Relaxed surfaces of Mo4N2PdAu (P2/m)

Miller indices refer to the conventional cell with roughly a = 5.0 Å, b = 2.9 Å, c = 14.6 Å, beta = 89.7°. A slab's termination, or an adsorbate's site, needn't be the most stable one. Unless it was free, the lattice is the bulk crystal's, which may come from another functional.

A (001) slab (2 Au, 8 Mo, 4 N and 2 Pd atoms), relaxed in r2SCAN:
16
Lattice="2.8681 0 0 0 4.9529 0 0 0 26.9174" pbc="T T F"
Au 1.434 0.823 7.235
Pd 0 3.3 7.379
Mo 0 1.625 9.523
Mo 1.434 4.129 9.525
N 1.434 0.819 10.916
N 0 3.292 10.898
Mo 0 1.643 12.314
Mo 1.434 4.115 12.311
Mo 1.434 0.838 14.606
Mo 0 3.31 14.604
N 0 1.661 16.019
N 1.434 4.134 16.001
Mo 1.434 0.823 17.392
Mo 0 3.328 17.394
Pd 0 1.653 19.538
Au 1.434 4.13 19.682
